Relaxed surfaces of Hf3N10Sc4Ge2 (P-3m1)

Miller indices refer to the conventional cell with roughly a = 3.2 Å, c = 25.6 Å. A slab's termination, or an adsorbate's site, needn't be the most stable one. Unless it was free, the lattice is the bulk crystal's, which may come from another functional.

A (0001) slab (2 Ge, 3 Hf, 10 N and 4 Sc atoms), relaxed in r2SCAN:
19
Lattice="3.1702 0 0 -1.5851 2.7455 0 0 0 37.7557" pbc="T T F"
N 1.585 0.915 7.491
Ge 0 1.83 8.023
N 0 1.83 9.888
Hf 0 0 11.029
N 1.585 0.915 12.318
Sc 0 1.83 13.692
N 0 0 14.964
Sc 1.585 0.915 16.235
N 0 1.83 17.605
Hf 0 0 18.878
N 1.585 0.915 20.151
Sc 0 1.83 21.521
N 0 0 22.791
Sc 1.585 0.915 24.064
N 0 1.83 25.438
Hf 0 0 26.727
N 1.585 0.915 27.868
Ge 1.585 0.915 29.733
N 0 1.83 30.265
